Relaxed structures from a DFT study of interstitial H near the interface of pseudomorphic Si0.75Ge0.25 on Si(001)

They can include metastable forms and reference structures, such as a clean host or a free molecule. Learned potentials proposed many of the starting structures, and made any amorphous part.

A periodic cell (Ge30HSi210, charge -1), relaxed in r2SCAN:
241
Lattice="12.174 0 0 0 12.174 0 0 0 32.9198" pbc="T T T"
Si 7.914 0.599 0.692
Si 11.562 1.852 0.696
Si 3.038 3.032 0.713
Si 6.682 4.289 0.694
Ge 10.347 5.475 0.719
Si 1.83 6.684 0.711
Si 5.471 7.925 0.707
Ge 9.122 9.134 0.716
Ge 0.629 10.308 0.691
Si 4.269 11.565 0.716
Ge 0.013 0.023 2.09
Si 3.659 1.215 2.083
Ge 7.309 2.444 2.086
Si 10.969 3.632 2.11
Si 2.407 4.85 2.065
Si 6.107 6.11 2.059
Si 9.751 7.309 2.123
Si 1.23 8.48 2.11
Si 4.858 9.738 2.088
Si 8.473 10.978 2.091
Ge 4.249 5.497 3.441
Si 7.911 6.71 3.442
Si 1.863 0.609 3.47
Si 5.469 1.798 3.464
Si 9.162 3.029 3.48
Si 0.603 4.274 3.464
Si 11.581 7.895 3.479
Si 3.04 9.135 3.468
Si 6.671 10.353 3.464
Ge 10.307 11.567 3.5
Si 6.088 0.003 4.843
Si 3.611 7.318 4.844
Si 7.295 8.517 4.795
Si 10.973 9.709 4.833
Si 2.465 10.973 4.827
Si 9.72 1.243 4.896
Ge 1.21 2.434 4.872
Ge 4.868 3.626 4.879
Ge 8.531 4.878 4.857
Si 0.004 6.077 4.86
Si 7.887 0.64 6.226
Si 1.822 6.682 6.228
Ge 5.479 7.883 6.208
Ge 9.134 9.08 6.207
Ge 0.619 10.366 6.226
Si 4.26 11.614 6.204
Si 11.534 1.825 6.274
Si 3.03 3.048 6.287
Si 6.706 4.252 6.266
Si 10.381 5.465 6.255
Si 12.172 0.027 7.646
Si 3.655 1.224 7.623
Si 7.302 2.438 7.624
Si 10.956 3.65 7.642
Si 2.427 4.877 7.627
Si 6.079 6.052 7.628
Si 9.721 7.248 7.622
Si 1.208 8.498 7.587
Ge 4.88 9.784 7.603
Ge 8.537 10.975 7.617
Si 1.832 0.628 8.993
Si 5.475 1.852 8.984
Si 9.124 3.03 9
Si 0.611 4.265 9.005
Si 4.259 5.444 8.992
Si 7.902 6.648 8.978
Ge 11.554 7.914 9.005
Ge 3.004 9.142 9.003
Si 6.709 10.354 9.004
Si 10.374 11.574 9.026
Ge 6.114 0.025 10.38
Si 9.73 1.211 10.371
Si 1.25 2.451 10.362
Si 4.864 3.644 10.384
Si 8.484 4.843 10.358
Si 0.023 6.075 10.388
Ge 3.656 7.268 10.411
Ge 7.312 8.503 10.379
Si 10.95 9.76 10.413
Si 2.376 10.984 10.377
Ge 11.588 1.795 11.748
Ge 10.318 5.507 11.739
Si 7.948 0.626 11.789
Si 3.041 3.054 11.761
Si 6.684 4.256 11.755
Si 1.806 6.672 11.795
Si 5.496 7.874 11.796
Si 9.134 9.157 11.78
Si 0.605 10.34 11.772
Ge 4.219 11.577 11.765
Si 3.607 1.239 13.149
Si 7.317 2.452 13.128
Si 9.695 7.335 13.144
Si 1.235 8.523 13.129
Ge 10.954 3.656 13.177
Si 2.444 4.863 13.152
Si 6.092 6.063 13.159
Ge 4.876 9.71 13.186
Si 8.524 10.968 13.154
Si 0.006 12.132 13.165
Si 1.824 0.571 14.52
Ge 5.471 1.829 14.526
Si 9.09 3.069 14.537
Si 0.643 4.255 14.525
Si 4.261 5.479 14.527
Si 7.902 6.701 14.529
Ge 11.55 7.943 14.515
Si 10.348 11.552 14.518
Si 3.016 9.104 14.556
Si 6.727 10.357 14.553
Ge 9.711 1.216 15.908
Ge 1.225 2.415 15.919
Si 4.869 3.682 15.919
Si 8.512 4.885 15.906
Ge 0.016 6.069 15.932
Si 3.654 7.293 15.91
Si 7.308 8.521 15.907
Si 10.94 9.769 15.927
Si 2.426 10.941 15.906
Si 6.075 12.152 15.922
Si 7.87 0.595 17.301
Si 11.549 1.82 17.309
Si 3.073 3.055 17.295
Si 6.697 4.272 17.275
Si 10.321 5.465 17.296
Si 1.858 6.699 17.31
Si 5.479 7.917 17.27
Si 9.123 9.128 17.282
Si 0.601 10.355 17.28
Si 4.247 11.553 17.276
Si 3.656 1.218 18.638
Si 7.291 2.439 18.646
Si 6.087 6.089 18.637
Si 9.737 7.305 18.65
Si 1.219 8.53 18.645
Si 4.853 9.731 18.646
Si 8.499 10.948 18.65
Si 12.171 -0.001 18.655
Si 10.942 3.645 18.654
Si 2.445 4.866 18.661
Si 1.834 0.608 20.003
Si 5.474 1.821 20.013
Si 9.117 3.04 20.014
Si 0.601 4.256 20.001
Si 4.272 5.486 20.012
Si 7.905 6.7 20.009
Si 11.565 7.914 20.01
Si 3.033 9.129 20.019
Si 6.68 10.336 20.016
Si 10.331 11.562 19.999
Si 9.732 1.214 21.37
Si 1.214 2.433 21.363
Si 4.865 3.65 21.368
Si 8.51 4.871 21.372
Si 12.155 6.069 21.363
Si 3.636 7.3 21.379
Si 7.289 8.512 21.385
Si 10.926 9.744 21.363
Si 2.424 10.955 21.377
Si 6.078 12.168 21.377
Si 7.91 0.6 22.733
Si 11.558 1.84 22.728
Si 3.042 3.032 22.73
Si 6.688 4.256 22.733
Si 10.331 5.492 22.733
Si 1.817 6.628 22.703
Si 5.46 7.905 22.74
Si 9.12 9.122 22.738
Si 0.561 10.402 22.7
Si 4.252 11.552 22.738
H 2.778 9.043 22.921
Si 1.468 8.609 23.9
Si 12.155 0.02 24.093
Si 3.655 1.209 24.088
Si 7.304 2.43 24.09
Si 10.952 3.665 24.087
Si 2.425 4.844 24.094
Si 6.09 6.086 24.094
Si 9.775 7.322 24.111
Si 4.863 9.733 24.101
Si 8.532 10.956 24.099
Si 1.824 0.607 25.449
Si 4.255 5.481 25.448
Si 7.929 6.699 25.441
Si 11.683 7.954 25.362
Si 6.702 10.346 25.445
Si 5.477 1.824 25.452
Si 9.13 3.042 25.451
Si 0.6 4.265 25.46
Si 3.08 9.145 25.512
Si 10.352 11.563 25.463
Si 9.738 1.217 26.817
Si 1.213 2.434 26.811
Si 4.869 3.654 26.808
Si 8.524 4.872 26.809
Si 12.167 6.123 26.782
Si 3.656 7.299 26.833
Si 7.316 8.521 26.807
Si 10.975 9.709 26.782
Si 2.434 10.967 26.835
Si 6.09 12.17 26.81
Si 7.909 0.61 28.175
Si 11.566 1.827 28.178
Si 3.043 3.046 28.17
Si 6.695 4.259 28.17
Si 10.36 5.48 28.157
Si 1.817 6.691 28.167
Si 5.493 7.905 28.17
Si 9.147 9.134 28.159
Si 0.599 10.348 28.169
Si 4.263 11.576 28.18
Si 3.657 1.227 29.541
Si 7.3 2.434 29.536
Si 10.957 3.659 29.535
Si 2.433 4.873 29.53
Si 6.088 6.082 29.535
Si 9.739 7.301 29.52
Si 1.221 8.524 29.526
Si 4.876 9.734 29.522
Si 8.524 10.954 29.529
Si 0 12.172 29.533
Si 1.827 0.609 30.894
Si 5.477 1.833 30.909
Si 9.127 3.042 30.894
Si 0.615 4.261 30.895
Si 4.256 5.48 30.898
Si 7.913 6.696 30.886
Si 11.565 7.907 30.878
Si 3.054 9.125 30.887
Si 6.694 10.35 30.888
Si 10.348 11.573 30.89
Si 8.5 4.867 32.243
Si 0.02 6.097 32.248
Si 7.278 8.515 32.243
Si 10.953 9.733 32.222
Si 2.474 10.959 32.24
Si 9.74 1.219 32.262
Si 1.219 2.435 32.258
Si 4.858 3.658 32.269
Si 3.651 7.304 32.267
Si 6.087 12.171 32.26

A periodic cell (Ge30HSi210, charge -1), relaxed in r2SCAN:
241
Lattice="12.174 0 0 0 12.174 0 0 0 32.9198" pbc="T T T"
Si 7.911 0.598 0.69
Si 11.562 1.852 0.696
Si 3.035 3.032 0.711
Si 6.678 4.288 0.692
Ge 10.341 5.475 0.714
Si 1.827 6.684 0.708
Si 5.466 7.925 0.706
Ge 9.117 9.133 0.716
Ge 0.625 10.307 0.691
Si 4.265 11.565 0.717
Ge 0.012 0.024 2.089
Si 3.656 1.216 2.083
Ge 7.307 2.444 2.085
Si 10.966 3.633 2.107
Si 2.405 4.851 2.062
Si 6.104 6.109 2.057
Si 9.748 7.308 2.121
Si 1.228 8.479 2.109
Si 4.855 9.738 2.089
Si 8.471 10.978 2.09
Ge 4.247 5.497 3.44
Si 7.909 6.71 3.44
Si 1.861 0.61 3.47
Si 5.467 1.798 3.463
Si 9.16 3.03 3.478
Si 0.601 4.275 3.461
Si 11.579 7.894 3.477
Si 3.038 9.135 3.467
Si 6.669 10.352 3.463
Ge 10.305 11.568 3.498
Si 6.087 0.003 4.841
Si 3.611 7.319 4.843
Si 7.295 8.517 4.794
Si 10.972 9.71 4.831
Si 2.465 10.973 4.827
Si 9.719 1.244 4.895
Ge 1.208 2.435 4.87
Ge 4.868 3.627 4.878
Ge 8.531 4.878 4.855
Si 0.003 6.077 4.858
Si 7.887 0.64 6.225
Si 1.822 6.683 6.227
Ge 5.479 7.884 6.207
Ge 9.134 9.081 6.205
Ge 0.619 10.367 6.225
Si 4.261 11.614 6.203
Si 11.534 1.826 6.272
Si 3.029 3.049 6.285
Si 6.705 4.253 6.264
Si 10.381 5.465 6.253
Si -0.001 0.028 7.644
Si 3.656 1.224 7.621
Si 7.303 2.439 7.622
Si 10.957 3.651 7.64
Si 2.429 4.877 7.626
Si 6.08 6.053 7.627
Si 9.722 7.25 7.62
Si 1.209 8.499 7.586
Ge 4.881 9.785 7.602
Ge 8.538 10.976 7.616
Si 1.834 0.629 8.991
Si 5.476 1.854 8.982
Si 9.125 3.031 8.998
Si 0.613 4.266 9.003
Si 4.261 5.445 8.991
Si 7.904 6.65 8.976
Ge 11.555 7.915 9.004
Ge 3.006 9.143 9.003
Si 6.71 10.355 9.003
Si 10.376 11.575 9.025
Ge 6.116 0.027 10.378
Si 9.732 1.213 10.369
Si 1.253 2.452 10.36
Si 4.867 3.645 10.383
Si 8.487 4.845 10.355
Si 0.026 6.076 10.386
Ge 3.66 7.269 10.411
Ge 7.314 8.504 10.378
Si 10.953 9.761 10.411
Si 2.379 10.986 10.376
Ge 11.591 1.797 11.746
Ge 10.321 5.508 11.736
Si 7.95 0.629 11.788
Si 3.045 3.055 11.76
Si 6.689 4.258 11.753
Si 1.809 6.673 11.794
Si 5.499 7.874 11.796
Si 9.138 9.159 11.779
Si 0.608 10.341 11.77
Ge 4.222 11.578 11.764
Si 3.612 1.241 13.148
Si 7.324 2.457 13.127
Si 9.7 7.337 13.142
Si 1.239 8.524 13.127
Ge 10.96 3.659 13.175
Si 2.448 4.864 13.151
Si 6.097 6.063 13.16
Ge 4.88 9.713 13.184
Si 8.529 10.972 13.152
Si 0.01 12.133 13.162
Si 1.827 0.572 14.517
Ge 5.478 1.835 14.523
Si 9.098 3.073 14.536
Si 0.648 4.258 14.524
Si 4.264 5.478 14.528
Si 7.909 6.702 14.529
Ge 11.555 7.943 14.512
Si 10.351 11.557 14.517
Si 3.021 9.105 14.553
Si 6.732 10.359 14.551
Ge 9.722 1.223 15.91
Ge 1.229 2.415 15.916
Si 4.873 3.682 15.923
Si 8.523 4.889 15.906
Ge 0.021 6.071 15.931
Si 3.659 7.294 15.909
Si 7.316 8.524 15.905
Si 10.942 9.771 15.92
Si 2.431 10.942 15.902
Si 6.088 12.159 15.916
Si 7.882 0.599 17.301
Si 11.558 1.834 17.317
Si 3.072 3.053 17.298
Si 6.707 4.274 17.271
Si 10.331 5.467 17.301
Si 1.864 6.701 17.309
Si 5.487 7.918 17.266
Si 9.133 9.126 17.281
Si 0.602 10.354 17.272
Si 4.257 11.562 17.264
Si 3.66 1.213 18.642
Si 7.301 2.444 18.644
Si 6.103 6.092 18.635
Si 1.211 8.53 18.642
Si 4.873 9.746 18.629
Si 8.514 10.95 18.646
Si 12.173 12.17 18.648
Si 10.963 3.66 18.672
Si 2.435 4.862 18.66
Si 9.757 7.309 18.655
Si 1.827 0.609 20.003
Si 5.479 1.829 20.01
Si 9.127 3.047 20.013
Si 0.604 4.301 20.039
Si 4.275 5.476 19.986
Si 7.923 6.703 20.007
Si 11.588 7.884 20.03
Si 3.044 9.143 19.979
Si 6.695 10.339 20.008
Si 10.343 11.559 20.004
Si 3.689 7.32 21.304
Si 9.736 1.214 21.367
Si 1.21 2.439 21.355
Si 4.867 3.656 21.371
Si 8.534 4.878 21.375
Si 7.308 8.521 21.377
Si 10.96 9.733 21.355
Si 2.438 10.956 21.367
Si 6.088 12.171 21.364
Si 0.12 6.132 21.455
Si 7.912 0.603 22.729
Si 11.56 1.839 22.726
Si 3.035 3.02 22.722
Si 6.701 4.261 22.727
Si 10.384 5.499 22.703
Si 5.47 7.905 22.719
Si 9.139 9.132 22.723
Si 0.592 10.37 22.72
Si 4.266 11.558 22.729
Si 2.079 6.784 22.918
H 3.387 7.218 23.893
Si 12.167 0.016 24.086
Si 3.652 1.206 24.086
Si 7.297 2.429 24.086
Si 10.94 3.666 24.079
Si 2.424 4.801 24.114
Si 6.069 6.079 24.081
Si 9.729 7.297 24.08
Si 1.169 8.578 24.114
Si 4.859 9.726 24.081
Si 8.52 10.951 24.089
Si 5.472 1.824 25.45
Si 9.122 3.042 25.443
Si 4.244 5.47 25.439
Si 7.901 6.686 25.436
Si 3.029 9.129 25.439
Si 6.684 10.343 25.441
Si 10.345 11.568 25.45
Si 1.822 0.61 25.452
Si 0.587 4.242 25.453
Si 11.534 7.923 25.453
Si 9.735 1.22 26.811
Si 1.21 2.431 26.819
Si 4.872 3.655 26.809
Si 8.513 4.866 26.807
Si 12.169 6.09 26.802
Si 3.639 7.301 26.793
Si 7.296 8.515 26.801
Si 10.944 9.743 26.82
Si 2.439 10.958 26.81
Si 6.08 12.169 26.806
Si 7.904 0.608 28.168
Si 11.562 1.822 28.179
Si 3.046 3.044 28.169
Si 6.692 4.251 28.174
Si 10.342 5.474 28.163
Si 1.824 6.698 28.166
Si 5.464 7.906 28.156
Si 9.115 9.133 28.172
Si 0.609 10.352 28.166
Si 4.253 11.573 28.175
Si 3.65 1.224 29.538
Si 7.299 2.43 29.537
Si 10.952 3.653 29.536
Si 2.432 4.872 29.525
Si 6.075 6.084 29.523
Si 9.728 7.3 29.523
Si 1.215 8.524 29.526
Si 4.867 9.735 29.518
Si 8.511 10.96 29.535
Si 12.172 12.169 29.534
Si 1.824 0.608 30.895
Si 5.472 1.829 30.905
Si 9.124 3.037 30.895
Si 0.613 4.263 30.89
Si 4.253 5.48 30.895
Si 7.898 6.695 30.881
Si 11.558 7.907 30.876
Si 3.049 9.125 30.886
Si 6.682 10.35 30.89
Si 10.344 11.57 30.89
Si 8.492 4.866 32.238
Si 0.016 6.097 32.244
Si 7.272 8.515 32.242
Si 10.948 9.732 32.223
Si 2.469 10.959 32.241
Si 9.74 1.216 32.263
Si 1.216 2.437 32.256
Si 4.855 3.656 32.265
Si 3.646 7.304 32.264
Si 6.081 12.171 32.262

A periodic cell (Ge30HSi210, charge -1), relaxed in r2SCAN:
241
Lattice="12.174 0 0 0 12.174 0 0 0 32.9198" pbc="T T T"
Si 7.91 0.596 0.691
Si 11.56 1.851 0.694
Si 3.033 3.031 0.714
Si 6.676 4.285 0.693
Ge 10.342 5.473 0.718
Si 1.827 6.684 0.71
Si 5.467 7.926 0.709
Ge 9.119 9.134 0.714
Ge 0.626 10.308 0.69
Si 4.266 11.564 0.715
Ge 0.011 0.023 2.089
Si 3.657 1.214 2.083
Ge 7.308 2.442 2.085
Si 10.967 3.631 2.108
Si 2.404 4.85 2.064
Si 6.103 6.108 2.058
Si 9.748 7.308 2.121
Si 1.228 8.48 2.109
Si 4.855 9.739 2.09
Si 8.471 10.976 2.09
Ge 4.247 5.496 3.441
Si 7.909 6.71 3.44
Si 1.861 0.609 3.469
Si 5.468 1.797 3.464
Si 9.161 3.028 3.479
Si 0.601 4.274 3.463
Si 11.579 7.894 3.478
Si 3.038 9.135 3.468
Si 6.669 10.352 3.464
Ge 10.305 11.567 3.498
Si 6.087 0.003 4.843
Si 3.611 7.318 4.844
Si 7.294 8.516 4.794
Si 10.972 9.709 4.832
Si 2.465 10.973 4.827
Si 9.72 1.243 4.896
Ge 1.21 2.434 4.871
Ge 4.868 3.626 4.878
Ge 8.531 4.878 4.856
Si 0.003 6.077 4.859
Si 7.888 0.64 6.226
Si 1.822 6.683 6.228
Ge 5.479 7.884 6.208
Ge 9.134 9.08 6.206
Ge 0.619 10.367 6.226
Si 4.261 11.614 6.204
Si 11.535 1.825 6.273
Si 3.03 3.048 6.286
Si 6.706 4.252 6.265
Si 10.381 5.465 6.254
Si 0 0.027 7.645
Si 3.657 1.224 7.622
Si 7.304 2.439 7.623
Si 10.958 3.651 7.641
Si 2.429 4.877 7.626
Si 6.081 6.053 7.627
Si 9.723 7.249 7.621
Si 1.209 8.499 7.586
Ge 4.882 9.785 7.603
Ge 8.539 10.976 7.616
Si 1.834 0.629 8.993
Si 5.477 1.853 8.983
Si 9.126 3.031 8.999
Si 0.614 4.266 9.003
Si 4.262 5.445 8.991
Si 7.905 6.649 8.977
Ge 11.556 7.915 9.005
Ge 3.007 9.143 9.003
Si 6.711 10.355 9.003
Si 10.376 11.575 9.025
Ge 6.118 0.026 10.379
Si 9.733 1.212 10.37
Si 1.253 2.453 10.362
Si 4.868 3.646 10.384
Si 8.488 4.845 10.357
Si 0.027 6.076 10.386
Ge 3.661 7.269 10.41
Ge 7.316 8.505 10.377
Si 10.955 9.762 10.412
Si 2.381 10.986 10.377
Ge 11.591 1.796 11.748
Ge 10.323 5.507 11.737
Si 7.952 0.628 11.788
Si 3.046 3.055 11.761
Si 6.689 4.258 11.754
Si 1.81 6.674 11.793
Si 5.501 7.876 11.794
Si 9.139 9.16 11.779
Si 0.61 10.342 11.771
Ge 4.224 11.579 11.766
Si 7.322 2.455 13.127
Si 9.704 7.337 13.14
Si 1.242 8.524 13.127
Si 3.614 1.242 13.151
Ge 10.957 3.658 13.178
Si 2.449 4.865 13.15
Si 6.099 6.066 13.157
Ge 4.883 9.713 13.186
Si 8.532 10.971 13.154
Si 0.013 12.135 13.165
Si 1.831 0.574 14.521
Ge 5.479 1.831 14.528
Si 9.092 3.074 14.538
Si 0.648 4.256 14.523
Si 4.267 5.483 14.524
Si 7.913 6.703 14.526
Ge 11.557 7.945 14.512
Si 10.355 11.555 14.519
Si 3.022 9.107 14.554
Si 6.736 10.359 14.553
Ge 9.717 1.221 15.907
Ge 1.231 2.418 15.92
Si 4.877 3.688 15.915
Si 8.518 4.892 15.909
Ge 0.02 6.069 15.927
Si 3.661 7.295 15.909
Si 7.325 8.524 15.903
Si 10.949 9.771 15.925
Si 2.435 10.942 15.905
Si 6.09 12.154 15.925
Si 7.886 0.591 17.308
Si 11.554 1.826 17.311
Si 3.083 3.06 17.293
Si 6.701 4.278 17.276
Si 10.329 5.473 17.299
Si 1.861 6.702 17.305
Si 5.495 7.918 17.259
Si 9.137 9.132 17.285
Si 0.609 10.358 17.279
Si 4.258 11.555 17.273
Si 3.668 1.223 18.634
Si 7.298 2.443 18.64
Si 6.093 6.1 18.643
Si 1.215 8.525 18.643
Si 4.884 9.732 18.633
Si 10.949 3.652 18.656
Si 2.445 4.87 18.66
Si 9.756 7.314 18.657
Si 8.534 10.951 18.664
Si 12.164 12.172 18.653
Si 1.831 0.62 19.977
Si 5.486 1.823 20.01
Si 9.122 3.04 20.009
Si 0.607 4.261 20.009
Si 4.271 5.486 20.014
Si 7.919 6.708 20.007
Si 11.567 7.949 20.03
Si 3.053 9.129 19.98
Si 6.702 10.345 20.011
Si 10.365 11.532 20.037
Si 2.474 10.972 21.304
Si 6.096 -0.001 21.375
Si 9.74 1.212 21.358
Si 1.219 2.431 21.367
Si 4.872 3.651 21.367
Si 8.519 4.873 21.366
Si 12.17 6.093 21.356
Si 3.65 7.312 21.371
Si 7.319 8.528 21.38
Si 11.075 9.776 21.453
Si 7.923 0.607 22.725
Si 11.548 1.846 22.721
Si 3.048 3.036 22.729
Si 6.696 4.258 22.73
Si 10.345 5.492 22.726
Si 1.82 6.672 22.724
Si 5.484 7.914 22.729
Si 9.168 9.149 22.708
Si 4.255 11.56 22.719
Si 0.859 10.433 22.912
H 2.166 10.87 23.89
Si 12.125 0.052 24.113
Si 3.643 1.205 24.081
Si 7.303 2.429 24.087
Si 10.951 3.668 24.086
Si 2.434 4.857 24.087
Si 6.078 6.083 24.088
Si 9.723 7.315 24.082
Si 1.207 8.455 24.113
Si 4.854 9.734 24.082
Si 8.513 10.949 24.084
Si 1.812 0.605 25.438
Si 5.468 1.822 25.44
Si 9.128 3.042 25.448
Si 7.906 6.694 25.445
Si 3.027 9.127 25.437
Si 6.684 10.339 25.438
Si 0.606 4.26 25.453
Si 4.255 5.476 25.451
Si 11.545 7.892 25.455
Si 10.319 11.575 25.456
Si 9.727 1.221 26.823
Si 1.222 2.434 26.812
Si 4.864 3.647 26.806
Si 8.515 4.866 26.809
Si 12.165 6.08 26.82
Si 3.653 7.31 26.807
Si 7.3 8.52 26.807
Si 10.955 9.741 26.803
Si 2.424 10.955 26.796
Si 6.076 12.168 26.803
Si 7.895 0.609 28.172
Si 11.565 1.831 28.172
Si 3.04 3.05 28.174
Si 6.687 4.256 28.17
Si 10.34 5.466 28.176
Si 1.828 6.696 28.167
Si 5.478 7.903 28.168
Si 9.129 9.131 28.165
Si 0.609 10.349 28.166
Si 4.246 11.563 28.165
Si -0.001 0 29.526
Si 3.647 1.219 29.53
Si 7.289 2.431 29.537
Si 10.949 3.646 29.544
Si 2.434 4.875 29.533
Si 6.079 6.082 29.532
Si 9.73 7.3 29.525
Si 1.217 8.523 29.526
Si 4.868 9.734 29.519
Si 8.515 10.957 29.529
Si 1.823 0.608 30.892
Si 5.465 1.826 30.904
Si 9.117 3.035 30.897
Si 0.612 4.262 30.893
Si 4.254 5.481 30.902
Si 7.902 6.693 30.887
Si 11.561 7.905 30.877
Si 3.05 9.124 30.887
Si 6.686 10.347 30.887
Si 10.346 11.572 30.884
Si 8.493 4.864 32.243
Si 0.015 6.095 32.247
Si 7.272 8.514 32.243
Si 10.95 9.734 32.22
Si 2.47 10.959 32.239
Si 9.737 1.214 32.262
Si 1.216 2.435 32.256
Si 4.852 3.653 32.267
Si 3.648 7.306 32.269
Si 6.083 12.169 32.259
